Relaxed structures: Pm-3m ScPt(110) on F-43m SiC(100)

6 cells of ScPt(110) on 10 of SiC(100), with [001] along [02-1]; the film is strained by +4.8% and −1.2% in the plane and −1.0% along its normal. The learned potential PET-MAD placed the film on the substrate, for up to three pairs of terminations. DFT then relaxed up to 6 Å on each side of the interface, with the rest of the substrate held and the rest of the film rigid, and the same atoms of each slab alone.

The interface (90 C, 30 Pt, 30 Sc and 90 Si atoms), relaxed in r2SCAN+rVV10:
240
Lattice="-3.0762 9.2285 0 -9.2285 -3.0762 0 0 0 43.2" pbc="T T F"
C -4.616 0.035 6.567
C -7.692 3.111 6.567
C -1.539 3.111 6.567
C -10.768 6.187 6.567
C -4.616 6.187 6.567
Si -9.495 0.005 7.724
Si -5.89 0.003 7.726
Si -3.343 0.005 7.724
Si -8.966 3.08 7.726
Si -6.419 3.081 7.724
Si -2.813 3.08 7.726
Si -12.042 6.156 7.726
Si -9.495 6.157 7.724
Si -5.89 6.156 7.726
Si -3.343 6.157 7.724
C -9.232 -1.535 8.775
C -6.149 -1.536 8.775
C -9.225 1.54 8.775
C -6.156 1.541 8.775
C -3.073 1.54 8.775
C -9.232 4.617 8.775
C -6.149 4.617 8.775
C -3.08 4.617 8.775
C -6.156 7.693 8.775
C -3.073 7.693 8.775
Si -7.69 -1.525 9.873
Si -7.69 1.529 9.875
Si -1.538 1.529 9.875
Si -10.766 1.551 9.873
Si -4.614 1.551 9.873
Si -10.766 4.606 9.875
Si -7.69 4.627 9.873
Si -4.614 4.605 9.875
Si -7.69 7.682 9.875
Si -4.614 7.704 9.873
C -4.616 0.002 10.948
C -7.692 3.078 10.948
C -1.54 3.078 10.948
C -10.768 6.154 10.948
C -4.616 6.154 10.948
C -7.69 0.002 10.953
C -1.538 0.002 10.953
C -10.767 3.078 10.953
C -4.614 3.078 10.953
C -7.69 6.154 10.953
Si -9.23 0 12.044
Si -6.152 0 12.045
Si -3.078 0 12.044
Si 0 0 12.045
Si -9.228 3.077 12.045
Si -6.154 3.076 12.044
Si -3.076 3.077 12.045
Si -9.23 6.153 12.044
Si -6.152 6.153 12.045
Si -3.078 6.153 12.044
C -9.229 -1.538 13.123
C -6.152 -1.538 13.123
C -9.229 1.538 13.123
C -6.152 1.538 13.123
C -3.076 1.538 13.123
C -9.229 4.614 13.123
C -6.152 4.614 13.123
C -3.076 4.614 13.123
C -6.152 7.69 13.123
C -3.076 7.69 13.123
Si -7.69 -1.538 14.211
Si -4.614 -1.538 14.211
Si -7.69 1.538 14.211
Si -4.614 1.538 14.211
Si -1.538 1.538 14.211
Si -10.767 4.614 14.211
Si -7.69 4.614 14.211
Si -4.614 4.614 14.211
Si -1.538 4.614 14.211
Si -4.614 7.69 14.211
C -7.69 0 15.298
C -4.614 0 15.298
C -1.538 0 15.298
C -10.767 3.076 15.298
C -7.69 3.076 15.298
C -4.614 3.076 15.298
C -1.538 3.076 15.298
C -10.767 6.152 15.298
C -7.69 6.152 15.298
C -4.614 6.152 15.298
Si -9.229 0 16.386
Si -6.152 0 16.386
Si -3.076 0 16.386
Si 0 0 16.386
Si -9.229 3.076 16.386
Si -6.152 3.076 16.386
Si -3.076 3.076 16.386
Si -9.229 6.152 16.386
Si -6.152 6.152 16.386
Si -3.076 6.152 16.386
C -9.229 -1.538 17.474
C -6.152 -1.538 17.474
C -9.229 1.538 17.474
C -6.152 1.538 17.474
C -3.076 1.538 17.474
C -9.229 4.614 17.474
C -6.152 4.614 17.474
C -3.076 4.614 17.474
C -6.152 7.69 17.474
C -3.076 7.69 17.474
Si -7.69 -1.538 18.561
Si -4.614 -1.538 18.561
Si -7.69 1.538 18.561
Si -4.614 1.538 18.561
Si -1.538 1.538 18.561
Si -10.767 4.614 18.561
Si -7.69 4.614 18.561
Si -4.614 4.614 18.561
Si -1.538 4.614 18.561
Si -4.614 7.69 18.561
C -7.69 0 19.649
C -4.614 0 19.649
C -1.538 0 19.649
C -10.767 3.076 19.649
C -7.69 3.076 19.649
C -4.614 3.076 19.649
C -1.538 3.076 19.649
C -10.767 6.152 19.649
C -7.69 6.152 19.649
C -4.614 6.152 19.649
Si -9.221 -0.007 20.73
Si -6.152 -0.006 20.728
Si -3.076 0.002 20.747
Si -9.228 3.077 20.747
Si -6.153 3.085 20.731
Si -3.085 3.08 20.737
Si -12.3 6.145 20.734
Si -3.081 6.148 20.747
Si -9.231 6.15 20.741
Si -6.145 6.159 20.746
C -9.198 -1.549 21.808
C -6.158 -1.54 21.823
C -9.23 1.521 21.819
C -6.159 1.537 21.782
C -3.085 1.551 21.826
C -9.232 4.622 21.843
C -6.135 4.623 21.827
C -3.112 4.608 21.842
C -3.069 7.689 21.833
C -6.138 7.694 21.85
Si -7.678 -1.555 22.943
Si -4.628 -1.529 22.909
Si -7.666 1.505 22.888
Si -1.504 1.549 22.86
Si -4.664 1.579 22.891
Si -10.773 4.623 22.941
Si -7.666 4.622 22.904
Si -1.56 4.585 22.881
Si -4.584 7.685 22.946
Si -4.641 4.615 22.988
C -4.663 0.056 23.937
C -7.653 3.047 23.902
C -7.686 -0.028 24.026
C -1.485 0.034 23.963
C -10.792 3.049 23.959
C -1.54 3.052 23.953
C -7.666 6.17 23.986
C -4.684 3.061 24.086
C -10.741 6.141 24.095
C -4.598 6.172 24.109
Si -3.089 0.162 24.896
Si -9.207 2.974 24.902
Si -9.235 -2.871 25.13
Si -6.12 -0.013 25.149
Si -9.272 0.088 25.103
Si -3.067 2.917 25.069
Si -3.006 5.94 25.127
Si -6.292 3.032 25.232
Si -9.133 5.98 25.171
Si -6.189 6.374 25.181
C -9.011 4.319 26.131
C -2.861 4.388 26.209
C -6.238 8.085 26.164
C -9.289 -1.377 26.329
C -6.596 1.423 26.257
Pt -5.246 -1.72 26.83
Pt -6.841 4.863 26.881
Pt -10.357 0.587 27.368
Sc -8.386 2.478 27.406
Pt -2.699 6.3 27.447
Sc -7.545 -0.582 27.51
Sc -2.821 0.82 27.469
Pt -3.19 9.07 27.465
Sc -4.375 4.039 27.701
Sc -9.812 5.327 27.815
Sc -5.239 7.045 27.756
Pt -5.344 1.625 27.862
Sc -0.632 1.693 29.717
Pt -8.208 0.841 29.831
Sc -1.69 4.733 29.761
Sc -7.401 6.084 29.782
Pt -7.025 -2.069 29.913
Pt -2.316 -0.526 29.895
Sc -5.166 -0.034 29.855
Pt -3.399 2.327 29.895
Sc -6.312 3.063 29.904
Pt -8.964 3.807 29.942
Sc -2.782 7.758 29.907
Pt -4.452 5.464 30.025
Pt -4.866 -1.507 32.138
Sc -7.686 -0.738 32.138
Pt -0.251 0.031 32.138
Sc -3.071 0.8 32.138
Pt -5.891 1.569 32.138
Sc -8.711 2.338 32.138
Pt -1.277 3.107 32.138
Sc -4.097 3.876 32.138
Pt -6.916 4.645 32.138
Sc -9.736 5.414 32.138
Pt -2.302 6.183 32.138
Sc -5.122 6.952 32.138
Sc -5.39 0.028 34.415
Sc -0.775 1.566 34.415
Sc -6.415 3.104 34.415
Sc -1.801 4.642 34.415
Sc -7.441 6.18 34.415
Sc -2.826 7.718 34.415
Pt -7.191 -2.281 34.457
Pt -2.577 -0.743 34.457
Pt -8.216 0.795 34.457
Pt -3.602 2.333 34.457
Pt -9.242 3.871 34.457
Pt -4.628 5.409 34.457
Pt -4.881 -1.51 36.501
Pt -0.267 0.028 36.501
Pt -5.907 1.567 36.501
Pt -1.293 3.105 36.501
Pt -6.932 4.643 36.501
Pt -2.318 6.181 36.501
Sc -7.697 -0.741 36.678
Sc -3.082 0.797 36.678
Sc -8.722 2.335 36.678
Sc -4.108 3.873 36.678
Sc -9.748 5.412 36.678
Sc -5.133 6.95 36.678

The strained slab of Pm-3m ScPt(110) alone (30 Pt and 30 Sc atoms), relaxed in r2SCAN+rVV10:
60
Lattice="-3.0762 9.2285 0 -9.2285 -3.0762 0 0 0 22.4" pbc="T T F"
Sc -7.55 -0.708 6.661
Sc -2.941 0.826 6.659
Sc -8.581 2.362 6.66
Sc -3.959 3.901 6.661
Sc -9.605 5.441 6.675
Sc -4.991 6.978 6.668
Pt -4.728 -1.48 6.84
Pt -0.114 0.06 6.841
Pt -5.759 1.603 6.841
Pt -1.147 3.131 6.838
Pt -6.782 4.673 6.841
Pt -2.168 6.213 6.842
Pt -7.01 -2.224 8.886
Pt -2.397 -0.694 8.884
Sc -5.25 0.056 8.925
Pt -8.034 0.84 8.882
Sc -0.64 1.592 8.925
Pt -3.42 2.372 8.882
Sc -6.277 3.134 8.928
Pt -9.059 3.896 8.888
Sc -1.662 4.667 8.926
Pt -4.438 5.444 8.882
Sc -7.301 6.209 8.928
Sc -2.686 7.747 8.928
Pt -4.856 -1.523 11.201
Sc -7.676 -0.754 11.201
Pt -0.242 0.015 11.201
Sc -3.062 0.784 11.201
Pt -5.882 1.553 11.201
Sc -8.702 2.322 11.201
Pt -1.268 3.091 11.201
Sc -4.087 3.86 11.201
Pt -6.907 4.629 11.201
Sc -9.727 5.398 11.201
Pt -2.293 6.167 11.201
Sc -5.113 6.936 11.201
Pt -7.182 -2.297 13.52
Pt -2.567 -0.759 13.52
Sc -5.38 0.012 13.478
Pt -8.207 0.779 13.52
Sc -0.766 1.55 13.478
Pt -3.593 2.317 13.52
Sc -6.406 3.088 13.478
Pt -9.232 3.855 13.52
Sc -1.792 4.626 13.478
Pt -4.618 5.393 13.52
Sc -7.431 6.164 13.478
Sc -2.817 7.702 13.478
Pt -4.872 -1.525 15.563
Pt -0.258 0.013 15.563
Pt -5.898 1.551 15.563
Pt -1.283 3.089 15.563
Pt -6.923 4.627 15.563
Pt -2.309 6.165 15.563
Sc -7.688 -0.757 15.741
Sc -3.073 0.781 15.741
Sc -8.713 2.32 15.741
Sc -4.099 3.858 15.741
Sc -9.738 5.396 15.741
Sc -5.124 6.934 15.741

The interface (90 C, 30 Pt, 30 Sc and 90 Si atoms), relaxed in r2SCAN+rVV10:
240
Lattice="-3.0762 9.2285 0 -9.2285 -3.0762 0 0 0 44.8" pbc="T T F"
Si -7.7 -1.528 7.113
Si -4.624 1.548 7.113
Si -7.7 4.625 7.113
Si -1.548 4.625 7.113
Si -4.624 7.701 7.113
C -7.69 -2.406 8.752
C -7.691 -0.663 8.756
C -4.614 0.67 8.752
C -10.767 2.413 8.756
C -4.614 2.413 8.756
C -7.69 3.746 8.752
C -1.538 3.746 8.752
C -7.691 5.489 8.756
C -4.614 6.822 8.752
C -4.614 8.565 8.756
Si -9.229 -3.072 9.693
Si -9.23 0.002 9.693
Si -6.152 0.005 9.693
Si -3.078 0.002 9.693
Si -9.229 3.081 9.693
Si -6.154 3.078 9.693
Si -3.076 3.081 9.693
Si -9.23 6.155 9.693
Si -6.152 6.157 9.693
Si -3.078 6.155 9.693
C -9.31 -1.535 10.799
C -6.07 -1.535 10.797
C -9.147 1.541 10.797
C -6.234 1.541 10.799
C -2.994 1.541 10.797
C -9.31 4.617 10.799
C -6.07 4.617 10.797
C -3.158 4.617 10.799
C -6.234 7.693 10.799
C -2.994 7.693 10.797
Si -7.691 -1.536 11.86
Si -4.615 -1.536 11.93
Si -7.691 1.54 11.93
Si -4.615 1.541 11.86
Si -1.538 1.54 11.93
Si -10.767 4.616 11.93
Si -7.691 4.617 11.86
Si -4.615 4.616 11.93
Si -1.539 4.617 11.86
Si -4.615 7.693 11.86
C -7.691 -0.013 12.98
C -4.615 0.017 12.979
C -1.538 -0.013 12.98
C -10.767 3.063 12.98
C -7.691 3.093 12.979
C -4.615 3.063 12.98
C -1.538 3.093 12.979
C -7.691 6.139 12.98
C -10.767 6.169 12.979
C -4.615 6.169 12.979
Si -9.229 0 14.065
Si -6.152 0 14.065
Si -3.076 0 14.065
Si 0 0 14.065
Si -9.229 3.076 14.065
Si -6.152 3.076 14.065
Si -3.076 3.076 14.065
Si -9.229 6.152 14.065
Si -6.152 6.152 14.065
Si -3.076 6.152 14.065
C -9.229 -1.538 15.153
C -6.152 -1.538 15.153
C -9.229 1.538 15.153
C -6.152 1.538 15.153
C -3.076 1.538 15.153
C -9.229 4.614 15.153
C -6.152 4.614 15.153
C -3.076 4.614 15.153
C -6.152 7.69 15.153
C -3.076 7.69 15.153
Si -7.69 -1.538 16.24
Si -4.614 -1.538 16.24
Si -7.69 1.538 16.24
Si -4.614 1.538 16.24
Si -1.538 1.538 16.24
Si -10.767 4.614 16.24
Si -7.69 4.614 16.24
Si -4.614 4.614 16.24
Si -1.538 4.614 16.24
Si -4.614 7.69 16.24
C -7.69 0 17.328
C -4.614 0 17.328
C -1.538 0 17.328
C -10.767 3.076 17.328
C -7.69 3.076 17.328
C -4.614 3.076 17.328
C -1.538 3.076 17.328
C -10.767 6.152 17.328
C -7.69 6.152 17.328
C -4.614 6.152 17.328
Si -9.229 0 18.416
Si -6.152 0 18.416
Si -3.076 0 18.416
Si 0 0 18.416
Si -9.229 3.076 18.416
Si -6.152 3.076 18.416
Si -3.076 3.076 18.416
Si -9.229 6.152 18.416
Si -6.152 6.152 18.416
Si -3.076 6.152 18.416
C -9.229 -1.538 19.503
C -6.152 -1.538 19.503
C -9.229 1.538 19.503
C -6.152 1.538 19.503
C -3.076 1.538 19.503
C -9.229 4.614 19.503
C -6.152 4.614 19.503
C -3.076 4.614 19.503
C -6.152 7.69 19.503
C -3.076 7.69 19.503
Si -7.69 -1.538 20.591
Si -4.614 -1.538 20.591
Si -7.69 1.538 20.591
Si -4.614 1.538 20.591
Si -1.538 1.538 20.591
Si -10.767 4.614 20.591
Si -7.69 4.614 20.591
Si -4.614 4.614 20.591
Si -1.538 4.614 20.591
Si -4.614 7.69 20.591
C -7.697 -0.011 21.696
C -4.632 -0.013 21.683
C -1.541 -0.001 21.666
C -10.751 3.087 21.683
C -7.691 3.076 21.673
C -4.612 3.074 21.678
C -1.517 3.07 21.682
C -10.767 6.152 21.681
C -7.698 6.154 21.68
C -4.61 6.153 21.671
Si -3.082 -0.018 22.745
Si -9.222 0 22.808
Si -6.17 -0.023 22.796
Si -0.01 0.016 22.753
Si -9.209 3.081 22.781
Si -6.16 3.059 22.761
Si -3.057 3.061 22.751
Si -9.233 6.145 22.78
Si -6.15 6.135 22.751
Si -3.069 6.17 22.752
C -6.159 1.523 23.85
C -3.084 1.502 23.81
C -6.157 4.599 23.83
C -3.019 4.623 23.784
C -6.147 7.666 23.821
C -3.095 7.739 23.842
C -9.268 -1.573 23.907
C -6.2 -1.581 23.92
C -9.177 1.564 23.895
C -9.203 4.617 23.89
Si -4.562 4.578 24.831
Si -4.608 1.48 24.908
Si -10.739 1.564 24.926
Si -10.783 4.677 24.894
Si -7.652 7.614 24.927
Si -7.783 -1.576 25.042
Si -7.628 1.541 25.015
Si -1.628 1.498 24.982
Si -7.644 4.637 25.008
Si -4.643 7.708 24.959
C -4.555 6.097 25.833
C -4.415 3.055 25.857
C -1.589 3.084 25.924
C -4.72 -0.068 25.951
C -10.797 3.161 25.986
C -7.705 0.01 26.151
C -1.757 -0.018 26.16
C -7.487 3.059 26.169
C -10.889 6.075 26.24
C -7.681 6.146 26.16
Si -9.37 0.102 26.948
Si -3.124 5.777 26.921
Si -5.784 3.167 26.951
Sc -6.054 -1.51 27.127
Si -3.423 0.055 27.214
Si -10.715 4.513 27.385
Sc -5.751 6.462 27.495
Sc -3.006 3.129 27.613
Sc -8.102 4.561 27.737
Sc -0.408 0.174 27.828
Sc -7.4 1.341 28.123
Pt -9.859 2.278 28.34
Pt -4.786 1.36 28.806
Pt -3.203 6.969 28.906
Pt -5.87 4.131 29.02
Pt -4.228 -1.406 29.076
Pt -9.681 -0.525 29.094
Sc -10.202 4.549 30.685
Sc -5.616 6.197 30.77
Sc -8.092 -1.551 30.865
Sc -3.38 0.08 30.926
Sc -9.236 1.563 30.858
Pt -6.502 0.785 30.985
Sc -4.532 3.037 30.97
Pt -7.536 3.785 31.107
Pt -2.839 5.39 31.124
Pt -8.665 6.799 31.067
Pt -3.677 8.488 31.125
Pt -1.942 2.27 31.179
Sc -5.782 -0.753 33.206
Pt -8.602 0.016 33.206
Sc -1.168 0.785 33.206
Pt -3.988 1.554 33.206
Sc -6.808 2.323 33.206
Pt -9.627 3.092 33.206
Sc -2.193 3.861 33.206
Pt -5.013 4.63 33.206
Sc -7.833 5.399 33.206
Pt -10.653 6.168 33.206
Sc -3.219 6.937 33.206
Pt -6.039 7.706 33.206
Sc -8.101 -1.525 35.483
Sc -3.486 0.013 35.483
Pt -6.313 0.78 35.526
Sc -9.126 1.551 35.483
Pt -1.699 2.318 35.526
Sc -4.512 3.089 35.483
Pt -7.338 3.856 35.526
Sc -10.151 4.627 35.483
Pt -2.724 5.394 35.526
Sc -5.537 6.165 35.483
Pt -8.364 6.932 35.526
Pt -3.749 8.47 35.526
Pt -8.618 0.013 37.569
Pt -4.003 1.552 37.569
Pt -9.643 3.09 37.569
Pt -5.029 4.628 37.569
Pt -10.669 6.166 37.569
Pt -6.054 7.704 37.569
Sc -5.793 -0.756 37.747
Sc -1.179 0.782 37.747
Sc -6.819 2.32 37.747
Sc -2.205 3.859 37.747
Sc -7.844 5.397 37.747
Sc -3.23 6.935 37.747
